Relaxed surfaces of PtTe (R-3m)

Miller indices refer to the conventional cell with roughly a = 4.0 Å, c = 20.3 Å. A slab's termination, or an adsorbate's site, needn't be the most stable one. Unless it was free, the lattice is the bulk crystal's, which may come from another functional.

A (0001) slab (4 Pt and 4 Te atoms), relaxed in r2SCAN+D4:
8
Lattice="3.9834 0 0 -1.9917 3.4497 0 0 0 25.3072" pbc="T T F"
Te 0 0 7.132
Pt 1.992 1.15 8.337
Pt 0 0 9.997
Te 1.992 1.15 11.217
Te 0 2.3 14.09
Pt 0 0 15.31
Pt 0 2.3 16.97
Te 0 0 18.175
